Relaxed surfaces of Au3Mo7PdV (P42mc)

Miller indices refer to the conventional cell with roughly a = 5.0 Å, c = 15.0 Å. A slab's termination, or an adsorbate's site, needn't be the most stable one. Unless it was free, the lattice is the bulk crystal's, which may come from another functional.

A (001) slab (24 Au, 56 Mo, 8 Pd and 8 V atoms), relaxed in RPBE with the first 48 atoms held:
96
Lattice="10.1187 0 0 0 10.1187 0 0 0 28.5339" pbc="T T F"
Au 0 2.53 5.884
Au 5.059 2.53 5.884
Au 0 7.589 5.884
Au 5.059 7.589 5.884
Mo 2.53 1.214 6.312
Mo 7.589 1.214 6.312
Mo 2.53 3.846 6.312
Mo 7.589 3.846 6.312
Mo 2.53 6.273 6.312
Mo 7.589 6.273 6.312
Mo 2.53 8.905 6.312
Mo 7.589 8.905 6.312
Mo 0 0 7.363
Mo 5.059 0 7.363
Mo 0 5.059 7.363
Mo 5.059 5.059 7.363
Mo 1.217 2.53 8.552
Mo 3.842 2.53 8.552
Mo 6.276 2.53 8.552
Mo 8.902 2.53 8.552
Mo 1.217 7.589 8.552
Mo 3.842 7.589 8.552
Mo 6.276 7.589 8.552
Mo 8.902 7.589 8.552
Au 2.53 0 8.755
Au 7.589 0 8.755
Au 2.53 5.059 8.755
Au 7.589 5.059 8.755
V 0 0 9.825
V 5.059 0 9.825
V 0 5.059 9.825
V 5.059 5.059 9.825
Mo 2.53 1.31 11.158
Mo 7.589 1.31 11.158
Au 0 2.53 11.165
Au 5.059 2.53 11.165
Mo 2.53 3.749 11.158
Mo 7.589 3.749 11.158
Mo 2.53 6.37 11.158
Mo 7.589 6.37 11.158
Au 0 7.589 11.165
Au 5.059 7.589 11.165
Mo 2.53 8.808 11.158
Mo 7.589 8.808 11.158
Pd 0 0 12.383
Pd 5.059 0 12.383
Pd 0 5.059 12.383
Pd 5.059 5.059 12.383
Au 2.53 0 13.661
Au 7.589 0 13.661
Mo 1.276 2.53 13.711
Mo 3.783 2.53 13.711
Mo 6.335 2.53 13.711
Mo 8.843 2.53 13.711
Au 2.53 5.059 13.661
Au 7.589 5.059 13.661
Mo 1.276 7.589 13.711
Mo 3.783 7.589 13.711
Mo 6.335 7.589 13.711
Mo 8.843 7.589 13.711
Mo 0 0 15.034
Mo 5.059 0 15.034
Mo 0 5.059 15.034
Mo 5.059 5.059 15.034
Au 0 2.53 16.218
Au 5.059 2.53 16.218
Au 0 7.589 16.218
Au 5.059 7.589 16.218
Mo 2.53 1.217 16.257
Mo 7.589 1.217 16.257
Mo 2.53 3.843 16.257
Mo 7.589 3.843 16.257
Mo 2.53 6.276 16.257
Mo 7.589 6.276 16.257
Mo 2.53 8.902 16.257
Mo 7.589 8.902 16.257
V 0 0 17.454
V 5.059 0 17.454
V 0 5.059 17.454
V 5.059 5.059 17.454
Mo 1.309 2.53 18.616
Mo 3.75 2.53 18.616
Mo 6.369 2.53 18.616
Mo 8.81 2.53 18.616
Mo 1.309 7.589 18.616
Mo 3.75 7.589 18.616
Mo 6.369 7.589 18.616
Mo 8.81 7.589 18.616
Au 2.53 0 18.907
Au 7.589 0 18.907
Au 2.53 5.059 18.907
Au 7.589 5.059 18.907
Pd 0 0 19.941
Pd 5.059 0 19.941
Pd 0 5.059 19.941
Pd 5.059 5.059 19.941

A (001) slab (24 Au, 56 Mo, 8 Pd and 8 V atoms), relaxed in RPBE with the first 48 atoms held:
96
Lattice="10.1187 0 0 0 10.1187 0 0 0 28.5339" pbc="T T F"
Pd 0 0 6.087
Pd 5.059 0 6.087
Pd 0 5.059 6.087
Pd 5.059 5.059 6.087
Au 2.53 0 7.152
Au 7.589 0 7.152
Au 2.53 5.059 7.152
Au 7.589 5.059 7.152
Mo 1.319 2.53 7.386
Mo 3.74 2.53 7.386
Mo 6.378 2.53 7.386
Mo 8.8 2.53 7.386
Mo 1.319 7.589 7.386
Mo 3.74 7.589 7.386
Mo 6.378 7.589 7.386
Mo 8.8 7.589 7.386
V 0 0 8.57
V 5.059 0 8.57
V 0 5.059 8.57
V 5.059 5.059 8.57
Au 0 2.53 9.743
Au 5.059 2.53 9.743
Au 0 7.589 9.743
Au 5.059 7.589 9.743
Mo 2.53 1.235 9.815
Mo 7.589 1.235 9.815
Mo 2.53 3.825 9.815
Mo 7.589 3.825 9.815
Mo 2.53 6.294 9.815
Mo 7.589 6.294 9.815
Mo 2.53 8.884 9.815
Mo 7.589 8.884 9.815
Mo 0 0 10.988
Mo 5.059 0 10.988
Mo 0 5.059 10.988
Mo 5.059 5.059 10.988
Mo 1.251 2.53 12.297
Mo 3.808 2.53 12.297
Mo 6.311 2.53 12.297
Mo 8.868 2.53 12.297
Mo 1.251 7.589 12.297
Mo 3.808 7.589 12.297
Mo 6.311 7.589 12.297
Mo 8.868 7.589 12.297
Au 2.53 0 12.383
Au 7.589 0 12.383
Au 2.53 5.059 12.383
Au 7.589 5.059 12.383
Pd 0 0 13.661
Pd 5.059 0 13.661
Pd 0 5.059 13.661
Pd 5.059 5.059 13.661
Mo 2.53 1.319 14.83
Mo 7.589 1.319 14.83
Mo 2.53 3.741 14.83
Mo 7.589 3.741 14.83
Mo 2.53 6.378 14.83
Mo 7.589 6.378 14.83
Mo 2.53 8.8 14.83
Mo 7.589 8.8 14.83
Au 0 2.53 14.911
Au 5.059 2.53 14.911
Au 0 7.589 14.911
Au 5.059 7.589 14.911
V 0 0 16.239
V 5.059 0 16.239
V 0 5.059 16.239
V 5.059 5.059 16.239
Au 2.53 0 17.253
Au 7.589 0 17.253
Au 2.53 5.059 17.253
Au 7.589 5.059 17.253
Mo 1.228 2.53 17.492
Mo 3.832 2.53 17.492
Mo 6.287 2.53 17.492
Mo 8.891 2.53 17.492
Mo 1.228 7.589 17.492
Mo 3.832 7.589 17.492
Mo 6.287 7.589 17.492
Mo 8.891 7.589 17.492
Mo 0 0 18.67
Mo 5.059 0 18.67
Mo 0 5.059 18.67
Mo 5.059 5.059 18.67
Mo 2.53 1.215 19.711
Mo 7.589 1.215 19.711
Mo 2.53 3.844 19.711
Mo 7.589 3.844 19.711
Mo 2.53 6.275 19.711
Mo 7.589 6.275 19.711
Mo 2.53 8.903 19.711
Mo 7.589 8.903 19.711
Au 0 2.53 20.15
Au 5.059 2.53 20.15
Au 0 7.589 20.15
Au 5.059 7.589 20.15

A (001) slab with H added as an adsorbate (24 Au, 1 H, 56 Mo, 8 Pd and 8 V atoms), relaxed in RPBE with the first 48 atoms held:
97
Lattice="10.1187 0 0 0 10.1187 0 0 0 28.5339" pbc="T T F"
Pd 0 0 6.087
Pd 5.059 0 6.087
Pd 0 5.059 6.087
Pd 5.059 5.059 6.087
Au 2.53 0 7.152
Au 7.589 0 7.152
Au 2.53 5.059 7.152
Au 7.589 5.059 7.152
Mo 1.319 2.53 7.386
Mo 3.74 2.53 7.386
Mo 6.378 2.53 7.386
Mo 8.8 2.53 7.386
Mo 1.319 7.589 7.386
Mo 3.74 7.589 7.386
Mo 6.378 7.589 7.386
Mo 8.8 7.589 7.386
V 0 0 8.57
V 5.059 0 8.57
V 0 5.059 8.57
V 5.059 5.059 8.57
Au 0 2.53 9.743
Au 5.059 2.53 9.743
Au 0 7.589 9.743
Au 5.059 7.589 9.743
Mo 2.53 1.235 9.815
Mo 7.589 1.235 9.815
Mo 2.53 3.825 9.815
Mo 7.589 3.825 9.815
Mo 2.53 6.294 9.815
Mo 7.589 6.294 9.815
Mo 2.53 8.884 9.815
Mo 7.589 8.884 9.815
Mo 0 0 10.988
Mo 5.059 0 10.988
Mo 0 5.059 10.988
Mo 5.059 5.059 10.988
Mo 1.251 2.53 12.297
Mo 3.808 2.53 12.297
Mo 6.311 2.53 12.297
Mo 8.868 2.53 12.297
Mo 1.251 7.589 12.297
Mo 3.808 7.589 12.297
Mo 6.311 7.589 12.297
Mo 8.868 7.589 12.297
Au 2.53 0 12.383
Au 7.589 0 12.383
Au 2.53 5.059 12.383
Au 7.589 5.059 12.383
Pd 0.002 5.066 13.67
Pd 5.062 5.062 13.67
Pd 0.002 10.112 13.67
Pd 5.062 10.116 13.67
Mo 2.495 1.315 14.83
Mo 7.555 1.316 14.829
Mo 2.495 3.745 14.83
Mo 7.555 3.743 14.829
Mo 2.505 6.376 14.819
Mo 7.564 6.376 14.824
Mo 2.505 8.802 14.819
Mo 7.564 8.802 14.824
Au 5.037 2.53 14.936
Au 10.098 2.53 14.932
Au 5.047 7.589 14.946
Au 10.108 7.589 14.949
V 4.736 0.003 16.248
V 9.802 0.005 16.247
V 4.736 5.056 16.248
V 9.802 5.054 16.247
Au 2.194 5.066 17.245
Au 7.255 5.062 17.245
Au 2.194 10.112 17.245
Au 7.255 10.116 17.245
Mo 8.579 2.53 17.346
Mo 3.52 2.53 17.359
Mo 3.53 7.589 17.368
Mo 8.586 7.589 17.36
Mo 0.965 2.53 17.652
Mo 6.025 2.53 17.652
Mo 0.966 7.589 17.671
Mo 6.027 7.589 17.661
Mo 4.721 5.08 18.681
Mo 9.797 5.085 18.683
Mo 4.721 10.098 18.681
Mo 9.797 10.093 18.683
Mo 2.195 1.223 19.715
Mo 7.259 1.188 19.708
Mo 2.195 3.836 19.715
Mo 7.259 3.871 19.708
Mo 2.235 6.258 19.728
Mo 7.295 6.256 19.725
Mo 2.235 8.92 19.728
Mo 7.295 8.922 19.725
Au 4.745 2.53 20.139
Au 9.719 2.53 20.136
Au 4.738 7.589 20.18
Au 9.789 7.589 20.183
H 2.25 2.53 21.135

A (001) slab with H added as an adsorbate (24 Au, 1 H, 56 Mo, 8 Pd and 8 V atoms), relaxed in RPBE with the first 48 atoms held:
97
Lattice="10.1187 0 0 0 10.1187 0 0 0 28.5339" pbc="T T F"
Au 0 2.53 5.884
Au 5.059 2.53 5.884
Au 0 7.589 5.884
Au 5.059 7.589 5.884
Mo 2.53 1.214 6.312
Mo 7.589 1.214 6.312
Mo 2.53 3.846 6.312
Mo 7.589 3.846 6.312
Mo 2.53 6.273 6.312
Mo 7.589 6.273 6.312
Mo 2.53 8.905 6.312
Mo 7.589 8.905 6.312
Mo 0 0 7.363
Mo 5.059 0 7.363
Mo 0 5.059 7.363
Mo 5.059 5.059 7.363
Mo 1.217 2.53 8.552
Mo 3.842 2.53 8.552
Mo 6.276 2.53 8.552
Mo 8.902 2.53 8.552
Mo 1.217 7.589 8.552
Mo 3.842 7.589 8.552
Mo 6.276 7.589 8.552
Mo 8.902 7.589 8.552
Au 2.53 0 8.755
Au 7.589 0 8.755
Au 2.53 5.059 8.755
Au 7.589 5.059 8.755
V 0 0 9.825
V 5.059 0 9.825
V 0 5.059 9.825
V 5.059 5.059 9.825
Mo 2.53 1.31 11.158
Mo 7.589 1.31 11.158
Au 0 2.53 11.165
Au 5.059 2.53 11.165
Mo 2.53 3.749 11.158
Mo 7.589 3.749 11.158
Mo 2.53 6.37 11.158
Mo 7.589 6.37 11.158
Au 0 7.589 11.165
Au 5.059 7.589 11.165
Mo 2.53 8.808 11.158
Mo 7.589 8.808 11.158
Pd 0 0 12.383
Pd 5.059 0 12.383
Pd 0 5.059 12.383
Pd 5.059 5.059 12.383
Mo 1.299 2.53 13.684
Mo 3.768 2.53 13.715
Mo 6.351 2.53 13.715
Mo 8.82 2.53 13.684
Au 2.53 5.063 13.65
Au 7.588 5.063 13.65
Mo 1.275 7.589 13.723
Mo 3.78 7.589 13.706
Mo 6.338 7.589 13.706
Mo 8.844 7.589 13.723
Au 2.53 10.115 13.65
Au 7.588 10.115 13.65
Mo 0 5.078 15.049
Mo 0 10.101 15.049
Mo 5.059 5.062 15.056
Mo 5.059 10.116 15.056
Mo 2.515 1.209 16.244
Mo 7.604 1.209 16.244
Au 0 2.53 16.169
Au 5.059 2.53 16.219
Mo 2.515 3.85 16.244
Mo 7.604 3.85 16.244
Mo 2.53 6.269 16.248
Mo 7.588 6.269 16.248
Au 0 7.589 16.241
Au 5.059 7.589 16.212
Mo 2.53 8.909 16.248
Mo 7.588 8.909 16.248
V 0 0.057 17.479
V 0 5.003 17.479
V 5.059 5.106 17.478
V 5.059 10.072 17.478
Mo 1.327 2.53 18.552
Mo 3.699 2.53 18.582
Mo 6.419 2.53 18.582
Mo 8.792 2.53 18.552
Mo 1.381 7.589 18.591
Mo 3.773 7.589 18.614
Mo 6.346 7.589 18.614
Mo 8.738 7.589 18.591
Au 2.526 0.004 18.959
Au 7.593 0.004 18.959
Au 2.526 5.056 18.959
Au 7.593 5.056 18.959
Pd 5.059 0.644 19.974
Pd 5.059 4.416 19.974
Pd 0 5.698 19.971
Pd 0 9.48 19.971
H 5.059 7.589 20.052

A (001) slab with H added as an adsorbate (24 Au, 1 H, 56 Mo, 8 Pd and 8 V atoms), relaxed in RPBE with the first 48 atoms held:
97
Lattice="10.1187 0 0 0 10.1187 0 0 0 28.5339" pbc="T T F"
Au 0 2.53 5.884
Au 5.059 2.53 5.884
Au 0 7.589 5.884
Au 5.059 7.589 5.884
Mo 2.53 1.214 6.312
Mo 7.589 1.214 6.312
Mo 2.53 3.846 6.312
Mo 7.589 3.846 6.312
Mo 2.53 6.273 6.312
Mo 7.589 6.273 6.312
Mo 2.53 8.905 6.312
Mo 7.589 8.905 6.312
Mo 0 0 7.363
Mo 5.059 0 7.363
Mo 0 5.059 7.363
Mo 5.059 5.059 7.363
Mo 1.217 2.53 8.552
Mo 3.842 2.53 8.552
Mo 6.276 2.53 8.552
Mo 8.902 2.53 8.552
Mo 1.217 7.589 8.552
Mo 3.842 7.589 8.552
Mo 6.276 7.589 8.552
Mo 8.902 7.589 8.552
Au 2.53 0 8.755
Au 7.589 0 8.755
Au 2.53 5.059 8.755
Au 7.589 5.059 8.755
V 0 0 9.825
V 5.059 0 9.825
V 0 5.059 9.825
V 5.059 5.059 9.825
Mo 2.53 1.31 11.158
Mo 7.589 1.31 11.158
Au 0 2.53 11.165
Au 5.059 2.53 11.165
Mo 2.53 3.749 11.158
Mo 7.589 3.749 11.158
Mo 2.53 6.37 11.158
Mo 7.589 6.37 11.158
Au 0 7.589 11.165
Au 5.059 7.589 11.165
Mo 2.53 8.808 11.158
Mo 7.589 8.808 11.158
Pd 0 0 12.383
Pd 5.059 0 12.383
Pd 0 5.059 12.383
Pd 5.059 5.059 12.383
Mo 1.285 2.51 13.7
Mo 3.776 2.51 13.697
Mo 6.342 2.51 13.697
Mo 8.833 2.51 13.7
Au 2.535 5.049 13.651
Au 7.584 5.049 13.651
Mo 1.279 7.573 13.723
Mo 3.778 7.571 13.708
Mo 6.341 7.571 13.708
Mo 8.84 7.573 13.723
Au 2.528 10.108 13.656
Au 7.591 10.108 13.656
Mo 0 5.012 15.028
Mo 5.059 10.015 15.046
Mo 5.059 4.96 15.065
Mo 0 10.055 15.071
Au 5.059 2.424 16.196
Au 0 2.467 16.204
Mo 2.532 3.763 16.198
Mo 7.587 3.763 16.198
Au 5.059 7.475 16.215
Mo 2.537 8.821 16.191
Mo 7.582 8.821 16.191
Mo 2.533 1.13 16.302
Mo 7.586 1.13 16.302
Mo 2.521 6.188 16.289
Mo 7.598 6.188 16.289
Au 0 7.549 16.251
V 0 5.007 17.42
V 0 0.02 17.509
V 5.059 4.886 17.508
V 5.059 9.963 17.481
Mo 3.713 2.368 18.564
Mo 6.405 2.368 18.564
Mo 1.299 2.481 18.613
Mo 8.82 2.481 18.613
Mo 1.338 7.39 18.639
Mo 8.781 7.39 18.639
Mo 3.704 7.502 18.582
Mo 6.415 7.502 18.582
Au 2.624 4.919 18.947
Au 7.495 4.919 18.947
Au 2.486 9.99 18.933
Au 7.633 9.99 18.933
Pd 0 4.782 19.904
Pd 5.059 0.471 19.952
Pd 5.059 5.719 20.035
Pd 0 9.281 20.009
H 0 2.803 20.091

A (001) slab (24 Au, 56 Mo, 8 Pd and 8 V atoms), relaxed in RPBE with the first 48 atoms held:
96
Lattice="10.1187 0 0 0 10.1187 0 0 0 28.5339" pbc="T T F"
Au 0 2.53 5.884
Au 5.059 2.53 5.884
Au 0 7.589 5.884
Au 5.059 7.589 5.884
Mo 2.53 1.214 6.312
Mo 7.589 1.214 6.312
Mo 2.53 3.846 6.312
Mo 7.589 3.846 6.312
Mo 2.53 6.273 6.312
Mo 7.589 6.273 6.312
Mo 2.53 8.905 6.312
Mo 7.589 8.905 6.312
Mo 0 0 7.363
Mo 5.059 0 7.363
Mo 0 5.059 7.363
Mo 5.059 5.059 7.363
Mo 1.217 2.53 8.552
Mo 3.842 2.53 8.552
Mo 6.276 2.53 8.552
Mo 8.902 2.53 8.552
Mo 1.217 7.589 8.552
Mo 3.842 7.589 8.552
Mo 6.276 7.589 8.552
Mo 8.902 7.589 8.552
Au 2.53 0 8.755
Au 7.589 0 8.755
Au 2.53 5.059 8.755
Au 7.589 5.059 8.755
V 0 0 9.825
V 5.059 0 9.825
V 0 5.059 9.825
V 5.059 5.059 9.825
Mo 2.53 1.31 11.158
Mo 7.589 1.31 11.158
Au 0 2.53 11.165
Au 5.059 2.53 11.165
Mo 2.53 3.749 11.158
Mo 7.589 3.749 11.158
Mo 2.53 6.37 11.158
Mo 7.589 6.37 11.158
Au 0 7.589 11.165
Au 5.059 7.589 11.165
Mo 2.53 8.808 11.158
Mo 7.589 8.808 11.158
Pd 0 0 12.383
Pd 5.059 0 12.383
Pd 0 5.059 12.383
Pd 5.059 5.059 12.383
Mo 1.288 2.516 13.703
Mo 3.772 2.516 13.701
Mo 6.347 2.516 13.701
Mo 8.831 2.516 13.703
Au 2.53 5.05 13.655
Au 7.588 5.05 13.655
Mo 1.288 7.575 13.702
Mo 3.771 7.575 13.701
Mo 6.347 7.575 13.701
Mo 8.83 7.575 13.702
Au 2.53 10.11 13.655
Au 7.588 10.11 13.655
Mo 0 5.009 15.055
Mo 5.059 4.979 15.055
Mo 5.059 10.039 15.054
Mo 0 10.069 15.054
Au 5.059 2.443 16.202
Au 0 2.485 16.206
Mo 2.526 3.781 16.209
Mo 7.593 3.781 16.209
Au 0 7.544 16.204
Au 5.059 7.503 16.201
Mo 2.526 8.84 16.21
Mo 7.593 8.84 16.21
Mo 2.533 1.144 16.284
Mo 7.586 1.144 16.284
Mo 2.533 6.203 16.285
Mo 7.586 6.203 16.285
V 0 0.005 17.49
V 5.059 4.916 17.493
V 0 5.063 17.489
V 5.059 9.975 17.493
Mo 1.337 2.445 18.581
Mo 3.72 2.434 18.574
Mo 6.398 2.434 18.574
Mo 8.782 2.445 18.581
Mo 1.336 7.508 18.582
Mo 3.72 7.492 18.575
Mo 6.398 7.492 18.575
Mo 8.782 7.508 18.582
Au 2.529 4.966 18.954
Au 7.59 4.966 18.954
Au 2.531 10.024 18.955
Au 7.587 10.024 18.955
Pd 5.059 0.571 19.981
Pd 0 4.323 19.978
Pd 5.059 5.627 19.98
Pd 0 9.39 19.978

A (001) slab (24 Au, 56 Mo, 8 Pd and 8 V atoms), relaxed in RPBE with the first 48 atoms held:
96
Lattice="10.1187 0 0 0 10.1187 0 0 0 28.5339" pbc="T T F"
Au 0 2.53 5.884
Au 5.059 2.53 5.884
Au 0 7.589 5.884
Au 5.059 7.589 5.884
Mo 2.53 1.214 6.312
Mo 7.589 1.214 6.312
Mo 2.53 3.846 6.312
Mo 7.589 3.846 6.312
Mo 2.53 6.273 6.312
Mo 7.589 6.273 6.312
Mo 2.53 8.905 6.312
Mo 7.589 8.905 6.312
Mo 0 0 7.363
Mo 5.059 0 7.363
Mo 0 5.059 7.363
Mo 5.059 5.059 7.363
Mo 1.217 2.53 8.552
Mo 3.842 2.53 8.552
Mo 6.276 2.53 8.552
Mo 8.902 2.53 8.552
Mo 1.217 7.589 8.552
Mo 3.842 7.589 8.552
Mo 6.276 7.589 8.552
Mo 8.902 7.589 8.552
Au 2.53 0 8.755
Au 7.589 0 8.755
Au 2.53 5.059 8.755
Au 7.589 5.059 8.755
V 0 0 9.825
V 5.059 0 9.825
V 0 5.059 9.825
V 5.059 5.059 9.825
Mo 2.53 1.31 11.158
Mo 7.589 1.31 11.158
Au 0 2.53 11.165
Au 5.059 2.53 11.165
Mo 2.53 3.749 11.158
Mo 7.589 3.749 11.158
Mo 2.53 6.37 11.158
Mo 7.589 6.37 11.158
Au 0 7.589 11.165
Au 5.059 7.589 11.165
Mo 2.53 8.808 11.158
Mo 7.589 8.808 11.158
Pd 0 0 12.383
Pd 5.059 0 12.383
Pd 0 5.059 12.383
Pd 5.059 5.059 12.383
Au 2.53 0.001 13.654
Au 7.589 0.001 13.654
Mo 1.294 2.53 13.688
Mo 3.773 2.53 13.718
Mo 6.345 2.53 13.718
Mo 8.825 2.53 13.688
Au 2.53 5.059 13.654
Au 7.589 5.059 13.654
Mo 1.289 7.589 13.717
Mo 3.764 7.589 13.689
Mo 6.355 7.589 13.689
Mo 8.83 7.589 13.717
Mo 5.059 0.013 15.053
Mo 5.059 5.047 15.053
Mo 0 5.072 15.055
Mo 0 10.106 15.055
Mo 2.514 1.21 16.249
Mo 7.605 1.21 16.249
Au 0 2.53 16.175
Au 5.059 2.53 16.231
Mo 2.514 3.85 16.249
Mo 7.605 3.85 16.249
Mo 2.545 6.27 16.248
Mo 7.574 6.27 16.248
Au 0 7.589 16.229
Au 5.059 7.589 16.175
Mo 2.545 8.908 16.248
Mo 7.574 8.908 16.248
V 0 0.056 17.487
V 0 5.003 17.487
V 5.059 5.118 17.484
V 5.059 10.06 17.484
Mo 1.315 2.53 18.566
Mo 3.688 2.53 18.581
Mo 6.43 2.53 18.581
Mo 8.803 2.53 18.566
Mo 1.371 7.589 18.579
Mo 3.747 7.589 18.566
Mo 6.372 7.589 18.566
Mo 8.748 7.589 18.579
Au 2.529 5.06 18.973
Au 7.59 5.06 18.973
Au 2.529 10.118 18.973
Au 7.59 10.118 18.973
Pd 5.059 0.661 19.981
Pd 5.059 4.398 19.981
Pd 0 5.725 19.982
Pd 0 9.453 19.982

A (001) slab with CO added as an adsorbate (24 Au, 1 C, 56 Mo, 1 O, 8 Pd and 8 V atoms), relaxed in RPBE with the first 48 atoms held:
98
Lattice="10.1187 0 0 0 10.1187 0 0 0 28.5339" pbc="T T F"
Pd 0 0 6.087
Pd 5.059 0 6.087
Pd 0 5.059 6.087
Pd 5.059 5.059 6.087
Au 2.53 0 7.152
Au 7.589 0 7.152
Au 2.53 5.059 7.152
Au 7.589 5.059 7.152
Mo 1.319 2.53 7.386
Mo 3.74 2.53 7.386
Mo 6.378 2.53 7.386
Mo 8.8 2.53 7.386
Mo 1.319 7.589 7.386
Mo 3.74 7.589 7.386
Mo 6.378 7.589 7.386
Mo 8.8 7.589 7.386
V 0 0 8.57
V 5.059 0 8.57
V 0 5.059 8.57
V 5.059 5.059 8.57
Au 0 2.53 9.743
Au 5.059 2.53 9.743
Au 0 7.589 9.743
Au 5.059 7.589 9.743
Mo 2.53 1.235 9.815
Mo 7.589 1.235 9.815
Mo 2.53 3.825 9.815
Mo 7.589 3.825 9.815
Mo 2.53 6.294 9.815
Mo 7.589 6.294 9.815
Mo 2.53 8.884 9.815
Mo 7.589 8.884 9.815
Mo 0 0 10.988
Mo 5.059 0 10.988
Mo 0 5.059 10.988
Mo 5.059 5.059 10.988
Mo 1.251 2.53 12.297
Mo 3.808 2.53 12.297
Mo 6.311 2.53 12.297
Mo 8.868 2.53 12.297
Mo 1.251 7.589 12.297
Mo 3.808 7.589 12.297
Mo 6.311 7.589 12.297
Mo 8.868 7.589 12.297
Au 2.53 0 12.383
Au 7.589 0 12.383
Au 2.53 5.059 12.383
Au 7.589 5.059 12.383
Pd 5.069 0 13.672
Pd 0.009 5.049 13.669
Pd 5.068 5.036 13.669
Pd 0.006 10.114 13.672
Mo 2.493 1.294 14.847
Mo 7.559 1.304 14.833
Mo 2.5 3.722 14.816
Mo 7.554 3.729 14.816
Mo 2.488 6.365 14.824
Mo 7.552 6.363 14.828
Mo 2.487 8.79 14.833
Mo 7.552 8.792 14.825
Au 5.039 2.519 14.949
Au 10.099 2.53 14.936
Au 5.037 7.581 14.914
Au 10.088 7.583 14.927
V 4.719 5.077 16.243
V 9.786 5.073 16.245
V 9.826 0.013 16.264
V 4.73 10.107 16.258
Au 2.171 5.035 17.24
Au 7.234 5.037 17.237
Au 7.263 10.1 17.243
Mo 3.524 7.532 17.324
Au 2.214 10.084 17.287
Mo 3.521 2.532 17.371
Mo 8.577 2.521 17.353
Mo 8.581 7.563 17.361
Mo 0.94 7.581 17.634
Mo 6.012 7.584 17.637
Mo 0.96 2.501 17.653
Mo 6.019 2.504 17.665
Mo 4.76 0.012 18.692
Mo 4.715 5.018 18.676
Mo 9.771 5.021 18.682
Mo 9.782 10.097 18.686
Mo 2.183 6.324 19.644
Mo 7.311 1.205 19.702
Mo 2.234 1.279 19.715
Mo 2.228 3.867 19.749
Mo 7.276 3.873 19.731
Mo 7.27 6.273 19.68
Mo 7.258 8.936 19.735
Mo 2.238 8.941 19.842
Au 4.714 7.587 20.133
Au 4.74 2.539 20.187
Au 9.784 2.533 20.168
Au 9.748 7.584 20.152
C 2.026 9.109 21.853
O 1.92 9.227 23.007

A (001) slab (24 Au, 56 Mo, 8 Pd and 8 V atoms), relaxed in RPBE with the first 48 atoms held:
96
Lattice="10.1187 0 0 0 10.1187 0 0 0 28.5339" pbc="T T F"
Pd 0 0 6.087
Pd 5.059 0 6.087
Pd 0 5.059 6.087
Pd 5.059 5.059 6.087
Au 2.53 0 7.152
Au 7.589 0 7.152
Au 2.53 5.059 7.152
Au 7.589 5.059 7.152
Mo 1.319 2.53 7.386
Mo 3.74 2.53 7.386
Mo 6.378 2.53 7.386
Mo 8.8 2.53 7.386
Mo 1.319 7.589 7.386
Mo 3.74 7.589 7.386
Mo 6.378 7.589 7.386
Mo 8.8 7.589 7.386
V 0 0 8.57
V 5.059 0 8.57
V 0 5.059 8.57
V 5.059 5.059 8.57
Au 0 2.53 9.743
Au 5.059 2.53 9.743
Au 0 7.589 9.743
Au 5.059 7.589 9.743
Mo 2.53 1.235 9.815
Mo 7.589 1.235 9.815
Mo 2.53 3.825 9.815
Mo 7.589 3.825 9.815
Mo 2.53 6.294 9.815
Mo 7.589 6.294 9.815
Mo 2.53 8.884 9.815
Mo 7.589 8.884 9.815
Mo 0 0 10.988
Mo 5.059 0 10.988
Mo 0 5.059 10.988
Mo 5.059 5.059 10.988
Mo 1.251 2.53 12.297
Mo 3.808 2.53 12.297
Mo 6.311 2.53 12.297
Mo 8.868 2.53 12.297
Mo 1.251 7.589 12.297
Mo 3.808 7.589 12.297
Mo 6.311 7.589 12.297
Mo 8.868 7.589 12.297
Au 2.53 0 12.383
Au 7.589 0 12.383
Au 2.53 5.059 12.383
Au 7.589 5.059 12.383
Pd 5.067 0.003 13.672
Pd 0.008 5.056 13.672
Pd 5.068 5.063 13.671
Pd 0.009 10.117 13.672
Mo 2.499 1.312 14.824
Mo 7.557 1.314 14.826
Mo 2.498 3.741 14.827
Mo 7.558 3.743 14.826
Mo 2.499 6.371 14.824
Mo 7.557 6.373 14.827
Mo 2.498 8.801 14.829
Mo 7.558 8.803 14.827
Au 5.041 2.534 14.939
Au 10.101 2.528 14.94
Au 5.041 7.593 14.939
Au 10.1 7.587 14.94
V 4.737 5.068 16.249
V 9.796 5.059 16.248
V 9.797 10.116 16.248
V 4.739 0.008 16.25
Au 2.193 0.004 17.245
Au 2.191 5.062 17.243
Au 7.251 5.056 17.245
Au 7.253 10.117 17.245
Mo 3.517 2.534 17.354
Mo 8.577 2.529 17.356
Mo 3.514 7.594 17.35
Mo 8.574 7.589 17.354
Mo 0.957 2.532 17.661
Mo 6.015 2.527 17.661
Mo 0.96 7.592 17.66
Mo 6.018 7.588 17.66
Mo 4.724 5.044 18.69
Mo 9.786 5.047 18.689
Mo 4.725 10.109 18.69
Mo 9.787 10.114 18.69
Mo 2.224 1.203 19.715
Mo 7.279 1.201 19.714
Mo 2.218 3.859 19.716
Mo 7.28 3.852 19.716
Mo 2.213 6.261 19.711
Mo 7.267 6.26 19.713
Mo 2.207 8.92 19.718
Mo 7.269 8.912 19.716
Au 4.72 2.519 20.171
Au 9.781 2.52 20.171
Au 4.709 7.578 20.163
Au 9.77 7.579 20.163
